Relaxed surfaces of V7Fe2Mn6 (I4/mmm)

Miller indices refer to the conventional cell with roughly a = 3.0 Å, c = 44.6 Å. A slab's termination, or an adsorbate's site, needn't be the most stable one. Unless it was free, the lattice is the bulk crystal's, which may come from another functional.

A (001) slab (2 Fe, 6 Mn and 7 V atoms, net moment 6.2 μB), relaxed in r2SCAN:
15
Lattice="2.9689 0 0 0 2.9689 0 0 0 35.2104" pbc="T T F"
Fe 0 0 7.262
V 1.484 1.484 8.579
Mn 0 0 10.192
V 1.484 1.484 11.631
Mn 0 0 13.146
V 1.484 1.484 14.627
Mn 0 0 16.118
V 1.484 1.484 17.605
Mn 0 0 19.092
V 1.484 1.484 20.583
Mn 0 0 22.064
V 1.484 1.484 23.579
Mn 0 0 25.018
V 1.484 1.484 26.631
Fe 0 0 27.949

A (110) slab (10 Fe, 30 Mn and 35 V atoms, net moment 32.9 μB), relaxed in r2SCAN:
75
Lattice="4.1987 0 0 -2.0994 22.0913 0 0 0 22.9574" pbc="T T F"
V 0 0 7.144
V 0 2.983 7.138
V 2.099 19.108 7.138
V 0 5.975 7.153
V 0 8.999 7.245
V 2.099 13.092 7.245
V 2.099 16.117 7.153
Mn 2.099 1.487 7.347
Mn 2.099 4.465 7.338
Mn 2.099 7.438 7.326
Mn 0 14.653 7.326
Mn 0 17.626 7.338
Mn 0 20.604 7.347
Fe 2.099 10.313 7.432
Fe 0 11.779 7.432
Mn 0 4.458 9.345
Mn 2.099 17.633 9.345
V 2.099 0 9.365
Mn 0 1.488 9.351
V 2.099 2.976 9.362
V 2.099 5.958 9.365
Mn 0 7.412 9.356
V 2.099 8.934 9.393
Fe 0 10.32 9.401
Fe 2.099 11.772 9.401
V 0 13.157 9.393
Mn 2.099 14.68 9.356
V 0 16.133 9.365
V 0 19.115 9.362
Mn 2.099 20.604 9.351
V 0 0 11.479
Mn 2.099 1.487 11.479
V 0 2.976 11.479
Mn 2.099 4.454 11.479
V 0 5.951 11.479
Mn 2.099 7.402 11.479
V 0 8.925 11.479
Fe 2.099 10.326 11.479
Fe 0 11.765 11.479
V 2.099 13.167 11.479
Mn 0 14.69 11.479
V 2.099 16.141 11.479
Mn 0 17.637 11.479
V 2.099 19.115 11.479
Mn 0 20.604 11.479
V 2.099 0 13.592
Mn 0 1.488 13.607
V 2.099 2.976 13.595
Mn 0 4.458 13.612
V 2.099 5.958 13.592
Mn 0 7.412 13.602
V 2.099 8.934 13.565
Fe 0 10.32 13.556
Fe 2.099 11.772 13.556
V 0 13.157 13.565
Mn 2.099 14.68 13.602
V 0 16.133 13.592
Mn 2.099 17.633 13.612
V 0 19.115 13.595
Mn 2.099 20.604 13.607
Fe 2.099 10.313 15.526
Fe 0 11.779 15.526
Mn 2.099 1.487 15.61
Mn 2.099 4.465 15.62
Mn 2.099 7.438 15.631
Mn 0 14.653 15.631
Mn 0 17.626 15.62
Mn 0 20.604 15.61
V 0 8.999 15.713
V 2.099 13.092 15.713
V 0 0 15.813
V 0 2.983 15.819
V 0 5.975 15.804
V 2.099 16.117 15.804
V 2.099 19.108 15.819

A (1 0 15) slab (10 Fe, 30 Mn and 35 V atoms, net moment 32.7 μB), relaxed in r2SCAN:
75
Lattice="2.9689 0 0 -1.4845 31.3664 0 0 0 23.0675" pbc="T T F"
V 1.484 12.385 7.221
V 1.484 16.596 7.209
V 1.484 20.804 7.188
V 1.484 25.025 7.171
V 1.484 29.28 7.211
V 1.484 8.095 7.337
Mn 0 27.144 7.346
Mn 1.484 0.026 7.409
V 0 2.157 7.435
Mn 0 10.254 7.405
Mn 0 14.489 7.413
Mn 0 18.702 7.398
Mn 0 22.912 7.373
Fe 1.484 4.115 7.518
Fe 0 6.081 7.538
V 1.484 10.287 9.443
Mn 0 12.392 9.42
V 1.484 14.498 9.432
Mn 0 16.604 9.411
V 1.484 18.711 9.417
Mn 0 20.818 9.395
V 1.484 22.922 9.395
Mn 0 25.027 9.361
V 1.484 27.142 9.382
Mn 0 29.237 9.365
Fe 1.484 2.019 9.47
Fe 0 4.052 9.546
V 1.484 6.077 9.494
Mn 0 8.191 9.474
V -1.484 31.363 9.478
V 1.484 12.4 11.548
Mn 0 14.506 11.541
V 1.484 16.613 11.534
Mn 0 18.719 11.526
V 1.484 20.825 11.519
Mn 0 22.929 11.51
V 1.484 25.037 11.493
Mn 0 27.125 11.459
V 1.484 29.247 11.509
Fe 0 31.272 11.509
Fe 0 1.953 11.559
V 1.484 3.979 11.559
Mn 0 6.1 11.608
V 1.484 8.189 11.575
Mn 0 10.297 11.557
Fe 0 29.173 13.521
V 1.484 1.863 13.589
V 1.484 18.727 13.636
Mn 0 20.834 13.648
V 1.484 22.938 13.625
Mn 0 25.034 13.593
V 1.484 27.149 13.573
Fe 1.484 31.207 13.598
Mn 0 3.988 13.702
V 1.484 6.084 13.685
Mn 0 8.198 13.706
V 1.484 10.304 13.672
Mn 0 12.408 13.672
V 1.484 14.515 13.651
Mn 0 16.621 13.656
Fe 0 27.145 15.53
Fe 1.484 29.11 15.549
V 0 31.069 15.633
Mn 0 1.833 15.658
Mn 0 6.081 15.722
Mn 0 10.313 15.694
Mn 0 14.524 15.67
Mn 0 18.737 15.655
Mn 0 22.971 15.662
V 1.484 25.13 15.731
V 1.484 20.841 15.847
V 1.484 3.945 15.856
V 1.484 8.201 15.897
V 1.484 12.422 15.879
V 1.484 16.63 15.858

A (101) slab (8 Fe, 24 Mn and 28 V atoms, net moment 22.1 μB), relaxed in r2SCAN with the first 22 atoms held:
60
Lattice="2.9689 0 0 -1.4845 22.1412 0 0 0 26.2194" pbc="T T F"
V 0 2.569 11.041
V 0 5.543 11.241
V 0 8.519 11.441
Fe 0 11.342 11.63
Mn 0 14.246 11.826
Mn 0 17.198 12.024
Mn 0 20.161 12.223
Mn 1.484 0.985 12.422
Mn 1.484 3.948 12.621
Mn 1.484 6.9 12.82
Fe 1.484 9.804 13.015
V 1.484 12.627 13.205
V 1.484 15.603 13.405
V 1.484 18.576 13.604
V 1.484 21.544 13.804
V 0 2.37 14.003
V 0 5.344 14.203
V 0 8.32 14.403
Fe 0 11.143 14.593
Mn 0 14.047 14.788
Mn 0 16.999 14.986
Mn 0 19.962 15.185
V 1.484 12.966 7.366
V 1.484 15.966 7.512
V 1.484 18.949 7.694
V 1.484 21.946 7.892
V 0 2.778 8.104
V 0 5.761 8.289
V 0 8.85 8.502
Fe 0 11.487 8.733
Mn 0 14.434 8.846
Mn 0 17.395 9.035
Mn 0 20.361 9.231
Mn 1.484 1.188 9.436
Mn 1.484 4.155 9.632
Mn 1.484 7.112 9.808
Fe 1.484 9.992 10.099
V 1.484 12.82 10.259
V 1.484 15.801 10.446
V 1.484 18.776 10.637
V 1.484 21.742 10.835
Mn 1.484 0.788 15.403
Mn 1.484 3.753 15.605
Mn 1.484 6.697 15.774
Fe 1.484 9.607 15.945
V 1.484 12.429 16.173
V 1.484 15.389 16.415
V 1.484 18.369 16.609
V 1.484 21.342 16.814
V 0 2.18 17.021
V 0 5.169 17.222
V 0 8.14 17.367
Fe 0 10.952 17.51
Mn 0 13.828 17.833
Mn 0 16.788 18.021
Mn 0 19.756 18.219
Mn 1.484 0.588 18.426
Mn 1.484 3.561 18.63
Mn 1.484 6.524 18.828
Fe 1.484 9.427 18.796

A (112) slab (10 Fe, 30 Mn and 35 V atoms, net moment 33.2 μB), relaxed in r2SCAN with the first 29 atoms held:
75
Lattice="4.1987 0 0 0 22.1909 0 0 0 24.8784" pbc="T T F"
V 2.099 21.595 10.483
Mn 0 0.883 10.624
V 2.099 2.365 10.764
Mn 0 3.84 10.905
V 2.099 5.332 11.046
Mn 0 6.785 11.184
V 2.099 8.302 11.329
Fe 0 9.683 11.46
Fe 2.099 11.118 11.596
V 0 12.499 11.727
Mn 2.099 14.016 11.872
V 0 15.468 12.01
Mn 2.099 16.961 12.151
V 0 18.436 12.292
Mn 2.099 19.917 12.432
V 0 21.396 12.573
Mn 2.099 0.685 12.714
V 0 2.166 12.854
Mn 2.099 3.641 12.995
V 0 5.134 13.136
Mn 2.099 6.586 13.274
V 0 8.103 13.419
Fe 2.099 9.484 13.55
Fe 0 10.919 13.686
V 2.099 12.3 13.817
Mn 0 13.817 13.962
V 2.099 15.27 14.1
Mn 0 16.762 14.241
V 2.099 18.237 14.382
Fe 0 10.115 7.489
V 0 12.858 7.525
Fe 2.099 11.539 7.567
Mn 2.099 14.392 7.737
V 0 15.857 7.705
Mn 2.099 17.343 8.032
V 0 18.839 7.976
Mn 2.099 20.309 8.326
V 0 21.804 8.272
Mn 2.099 1.074 8.62
V 0 2.576 8.56
Mn 2.099 4.043 8.896
V 0 5.548 8.862
Mn 2.099 7.009 9.112
V 0 8.5 9.277
Fe 2.099 9.84 9.301
Fe 0 11.317 9.527
V 2.099 12.691 9.645
Mn 0 14.221 9.766
V 2.099 15.663 9.908
Mn 0 17.161 10.03
V 2.099 18.635 10.188
Mn 0 20.117 10.318
Mn 0 19.716 14.547
V 2.099 21.2 14.676
Mn 0 0.488 14.835
V 2.099 1.978 14.964
Mn 0 3.451 15.123
V 2.099 4.958 15.241
Mn 0 6.411 15.404
V 2.099 7.972 15.517
Fe 0 9.274 15.525
Fe 2.099 10.705 15.693
V 0 12.019 15.938
Mn 2.099 13.59 15.998
V 0 15.042 16.292
Mn 2.099 16.559 16.253
Mn 2.099 19.522 16.538
V 0 18.018 16.594
Mn 2.099 0.301 16.828
V 0 20.988 16.885
Mn 2.099 3.279 17.122
V 0 1.768 17.18
V 0 4.767 17.441
Mn 2.099 6.242 17.381
V 0 7.819 17.517

A (114) slab (10 Fe, 30 Mn and 35 V atoms, net moment 33 μB), relaxed in r2SCAN:
75
Lattice="4.1987 0 0 2.0994 22.4868 0 0 0 25.0334" pbc="T T F"
V 2.099 14.876 7.387
Mn 4.199 6.271 7.654
Mn 4.199 16.446 7.69
V 2.099 17.925 7.744
V 2.099 7.831 7.975
Mn 4.199 19.372 8.184
V 2.099 20.891 8.234
Fe 4.199 9.065 8.398
Fe 2.099 10.483 8.716
Mn 4.199 22.325 8.694
V 4.199 1.343 8.751
V 4.199 11.812 8.802
Mn 2.099 2.788 9.181
V 4.199 4.27 9.338
Mn 2.099 13.268 9.263
V 4.199 14.627 9.406
Mn 2.099 5.746 9.629
Mn 2.099 16.113 9.65
V 4.199 17.56 9.929
V 4.199 7.251 10.009
Mn 2.099 19.035 10.16
Fe 2.099 8.615 10.329
V 4.199 20.496 10.426
Fe 4.199 10.038 10.645
Mn 2.099 21.966 10.667
V 2.099 0.949 10.932
V 2.099 11.385 10.934
Mn 4.199 2.398 11.178
Mn 4.199 12.859 11.226
V 2.099 3.889 11.459
V 2.099 14.289 11.513
Mn 4.199 5.314 11.721
Mn 4.199 15.752 11.762
V 2.099 17.206 12.015
V 2.099 6.81 12.051
Mn 4.199 18.671 12.268
Fe 4.199 8.184 12.351
V 2.099 20.135 12.517
Fe 2.099 9.599 12.682
Mn 4.199 21.599 12.765
V 4.199 0.577 13.019
V 4.199 10.973 12.982
Mn 2.099 2.031 13.272
Mn 2.099 12.469 13.313
V 4.199 3.493 13.521
V 4.199 13.894 13.574
Mn 2.099 4.923 13.807
Mn 2.099 15.385 13.855
V 4.199 6.398 14.099
V 4.199 16.834 14.102
Fe 2.099 7.745 14.389
Mn 2.099 18.304 14.366
V 4.199 19.773 14.607
Fe 4.199 9.168 14.705
Mn 2.099 21.235 14.874
V 2.099 10.532 15.024
V 2.099 0.223 15.105
Mn 4.199 1.67 15.383
Mn 4.199 12.037 15.404
V 2.099 3.156 15.628
V 2.099 13.513 15.696
Mn 4.199 4.515 15.77
Mn 4.199 14.995 15.852
V 2.099 5.971 16.231
Fe 4.199 7.3 16.317
V 2.099 16.44 16.282
Mn 4.199 17.944 16.34
Fe 2.099 8.718 16.635
V 2.099 19.378 16.8
Mn 4.199 20.897 16.849
V 4.199 9.952 17.059
Mn 2.099 1.337 17.343
V 2.099 22.345 17.29
Mn 2.099 11.512 17.379
V 4.199 2.907 17.646

A (105) slab (8 Fe, 24 Mn and 28 V atoms, net moment 24.1 μB), relaxed in r2SCAN:
60
Lattice="2.9689 0 0 -1.4845 23.3049 0 0 0 24.9112" pbc="T T F"
Mn 0 13.981 7.223
Mn 1.484 0.105 7.256
V 0 4.796 7.298
V 1.484 18.635 7.284
Fe 1.484 9.398 7.498
V 1.484 21.381 8.147
Mn 1.484 2.873 8.226
V 1.484 11.949 8.189
Mn 0 16.755 8.23
V 0 7.549 8.256
V 0 0.945 9.127
V 1.484 14.836 9.116
Mn 1.484 5.635 9.165
Mn 0 19.528 9.153
Fe 0 10.211 9.253
V 0 3.766 10.108
Fe 1.484 8.364 10.127
Mn 0 12.966 10.088
V 1.484 17.656 10.108
Mn 0 22.344 10.069
Mn 1.484 1.855 11.04
Mn 0 15.769 11.043
V 1.484 20.473 11.033
V 0 6.579 11.069
V 1.484 11.055 11.055
Mn 1.484 4.659 11.974
Fe 0 9.262 11.992
V 1.484 13.882 11.975
Mn 0 18.59 11.985
V 1.484 23.286 11.974
V 0 2.804 12.936
Fe 1.484 7.424 12.919
Mn 0 12.027 12.937
V 1.484 16.705 12.937
Mn 0 21.401 12.926
V 1.484 10.107 13.842
Mn 1.484 0.917 13.869
V 0 5.63 13.857
Mn 0 14.831 13.871
V 1.484 19.518 13.878
Mn 1.484 3.72 14.823
Fe 0 8.322 14.784
V 1.484 12.92 14.803
Mn 0 17.647 14.842
V 1.484 22.335 14.803
Fe 1.484 6.475 15.658
Mn 0 11.05 15.746
V 0 1.85 15.795
V 1.484 15.741 15.784
Mn 0 20.463 15.758
V 0 4.737 16.722
V 1.484 9.137 16.655
Mn 0 13.813 16.685
Mn 0 23.236 16.681
V 1.484 18.61 16.765
Fe 0 7.288 17.413
V 1.484 11.89 17.614
V 1.484 21.355 17.627
Mn 1.484 2.705 17.688
Mn 0 16.581 17.655

A (107) slab (8 Fe, 24 Mn and 28 V atoms, net moment 25.5 μB), relaxed in r2SCAN with the first 24 atoms held:
60
Lattice="2.9689 0 0 -1.4845 24.4132 0 0 0 25.1179" pbc="T T F"
V 1.484 13.97 10.484
Fe 1.484 7.448 10.697
Mn 1.484 0.873 10.885
Mn 0 18.646 11.042
Mn 0 12.018 11.206
V 0 5.56 11.449
V 1.484 23.313 11.598
V 1.484 16.667 11.752
V 1.484 10.007 11.901
Mn 1.484 3.55 12.144
Mn 0 21.335 12.307
Mn 0 14.694 12.465
Fe 0 8.12 12.653
V 0 1.597 12.866
V 1.484 19.358 13.018
V 1.484 12.706 13.17
Fe 1.484 6.184 13.383
Mn 0 24.022 13.571
Mn 0 17.382 13.729
Mn 0 10.754 13.892
V 0 4.296 14.136
V 1.484 22.05 14.284
V 1.484 15.403 14.439
V 1.484 8.744 14.587
Fe 0 10.609 7.446
V 0 4.182 7.509
V 1.484 21.932 7.647
V 1.484 15.279 7.788
Fe 1.484 8.729 8.132
Mn 1.484 2.209 8.249
Mn 0 19.973 8.404
Mn 0 13.314 8.498
V 0 0.145 8.849
V 0 6.829 8.754
V 1.484 17.907 9.002
V 1.484 11.279 9.233
Mn 1.484 4.835 9.461
Mn 0 22.607 9.629
Mn 0 15.952 9.769
Fe 0 9.382 10.015
V 0 2.867 10.182
V 1.484 20.624 10.332
Mn 1.484 2.302 14.863
Mn 0 20.079 15.044
Mn 0 13.429 15.199
Fe 0 6.878 15.267
V 0 0.33 15.59
V 1.484 18.096 15.743
V 1.484 11.422 15.897
Fe 1.484 5.008 16.026
Mn 0 22.755 16.225
Mn 0 16.097 16.373
Mn 0 9.399 16.622
V 0 3.102 16.839
V 1.484 20.818 17.104
V 1.484 7.203 17.208
V 1.484 14.162 17.25
Mn 1.484 0.989 17.572
Mn 0 18.699 17.705
Mn 0 12.055 17.858

A (116) slab (12 Fe, 36 Mn and 42 V atoms, net moment 37.3 μB), relaxed in r2SCAN with the first 36 atoms held:
90
Lattice="4.1987 0 0 0 22.9716 0 0 0 26.3077" pbc="T T F"
Fe 2.099 8.437 10.937
V 2.099 16.082 10.934
Mn 2.099 0.832 10.952
V 0 9.772 11.318
Mn 0 17.514 11.342
V 0 2.273 11.363
Mn 2.099 11.237 11.736
V 2.099 18.943 11.749
Mn 2.099 3.676 11.763
V 0 12.64 12.136
V 0 5.142 12.181
Mn 0 20.371 12.157
Mn 2.099 14.082 12.547
Fe 2.099 6.476 12.561
V 2.099 21.803 12.565
Mn 0 0.256 12.971
Fe 0 7.862 12.956
V 0 15.507 12.953
V 2.099 9.196 13.337
V 2.099 1.697 13.382
Mn 2.099 16.938 13.361
Mn 0 3.101 13.782
Mn 0 10.662 13.754
V 0 18.367 13.768
V 2.099 4.566 14.2
V 2.099 12.065 14.155
Mn 2.099 19.796 14.176
Fe 0 5.901 14.58
Mn 0 13.506 14.565
V 0 21.227 14.584
Fe 2.099 7.286 14.975
V 2.099 14.931 14.972
Mn 2.099 22.652 14.99
V 0 1.122 15.401
V 0 8.621 15.356
Mn 0 16.362 15.38
V 0 3.312 7.339
V 0 10.795 7.337
Mn 0 18.767 7.338
V 2.099 20.206 7.634
Mn 2.099 4.839 7.777
Mn 2.099 12.314 7.757
V 0 13.772 7.977
V 0 6.344 8.113
Mn 0 21.597 8.163
V 2.099 0.124 8.39
Mn 2.099 15.181 8.548
Fe 2.099 7.61 8.614
V 0 16.64 8.83
Mn 0 1.447 9.03
Fe 0 8.987 9.033
V 2.099 2.86 9.326
V 2.099 10.271 9.275
Mn 2.099 18.103 9.301
Mn 0 4.254 9.705
Mn 0 11.792 9.674
V 0 19.536 9.708
V 2.099 13.191 10.101
Mn 2.099 20.974 10.094
V 2.099 5.718 10.166
Fe 0 7.032 10.541
Mn 0 14.649 10.502
V 0 22.4 10.527
Mn 2.099 2.523 15.805
Mn 2.099 10.11 15.798
V 2.099 17.777 15.806
V 0 3.995 16.217
V 0 11.497 16.19
Mn 0 19.203 16.239
Fe 2.099 5.331 16.578
Mn 2.099 12.943 16.627
V 2.099 20.643 16.624
V 0 14.371 17.011
Fe 0 6.745 17.077
Mn 0 22.075 17.055
V 2.099 8.062 17.348
Mn 2.099 15.764 17.296
V 2.099 0.574 17.469
Mn 0 1.962 17.812
Mn 0 9.5 17.793
V 0 17.09 17.944
Mn 2.099 18.591 18.169
V 2.099 3.447 18.261
V 2.099 10.922 18.308
Fe 0 4.744 18.471
Mn 0 12.394 18.543
V 0 19.981 18.707
Fe 2.099 6.133 18.792
V 2.099 13.948 18.996
Mn 2.099 21.459 18.981

A (118) slab (12 Fe, 36 Mn and 42 V atoms, net moment 37.9 μB), relaxed in r2SCAN with the first 34 atoms held:
90
Lattice="4.1987 0 0 2.0994 23.6335 0 0 0 26.2111" pbc="T T F"
Mn 4.199 16.277 10.933
Mn 2.099 22.577 11.082
Fe 2.099 5.176 11.205
V 4.199 11.354 11.307
V 2.099 17.666 11.461
V 2.099 0.345 11.614
Fe 4.199 6.523 11.717
Mn 2.099 12.755 11.84
Mn 4.199 19.055 11.989
Mn 4.199 1.709 12.133
V 2.099 7.82 12.21
V 4.199 14.14 12.366
V 2.099 20.446 12.518
V 2.099 3.133 12.674
Mn 4.199 9.244 12.751
Mn 2.099 15.531 12.895
Mn 4.199 21.831 13.044
Fe 4.199 4.43 13.167
V 2.099 10.608 13.27
V 4.199 16.92 13.423
V 2.099 23.232 13.577
Fe 2.099 5.777 13.679
Mn 4.199 12.009 13.802
Mn 2.099 18.309 13.951
Mn 2.099 0.963 14.095
V 4.199 7.074 14.172
V 2.099 13.394 14.329
V 4.199 19.7 14.48
V 4.199 2.387 14.636
Mn 2.099 8.498 14.714
Mn 4.199 14.785 14.857
Mn 2.099 21.085 15.006
Fe 2.099 3.684 15.129
V 4.199 9.862 15.232
V 4.199 12.751 7.378
Fe 2.099 6.679 7.512
V 2.099 19.038 7.537
V 2.099 1.711 7.718
Fe 4.199 8.042 7.942
Mn 2.099 14.257 7.965
Mn 4.199 20.563 8.111
Mn 4.199 3.22 8.23
V 2.099 9.354 8.25
V 4.199 15.712 8.333
V 2.099 22.021 8.479
V 2.099 4.603 8.771
Mn 4.199 10.742 8.912
Mn 2.099 17.028 9.066
Fe 4.199 5.906 9.152
Mn 4.199 23.321 9.217
V 2.099 12.073 9.292
V 4.199 18.404 9.456
V 4.199 1.09 9.622
Fe 2.099 7.273 9.769
Mn 4.199 13.508 9.821
Mn 2.099 19.813 9.974
Mn 2.099 2.432 10.146
V 4.199 8.567 10.25
V 2.099 14.88 10.389
V 4.199 21.192 10.543
V 4.199 3.873 10.718
Mn 2.099 9.992 10.787
V 2.099 16.166 15.392
V 4.199 22.502 15.548
Fe 4.199 5.044 15.629
Mn 2.099 11.261 15.785
Mn 4.199 17.564 15.937
Mn 4.199 0.232 16.08
V 2.099 6.31 16.139
V 4.199 12.631 16.308
V 2.099 18.964 16.464
V 2.099 1.695 16.617
Mn 4.199 7.726 16.758
Mn 2.099 14.018 16.831
Fe 4.199 2.949 16.969
Mn 4.199 20.353 16.989
V 2.099 9.103 17.221
V 4.199 15.417 17.421
Fe 2.099 4.252 17.525
V 2.099 21.787 17.59
Mn 4.199 10.462 17.715
Mn 2.099 16.832 17.829
Mn 4.199 23.191 17.97
V 4.199 5.422 18.074
V 2.099 11.802 18.315
V 4.199 1.049 18.504
V 4.199 18.148 18.48
Mn 2.099 6.939 18.605
Mn 4.199 13.198 18.737
Mn 2.099 19.552 18.893
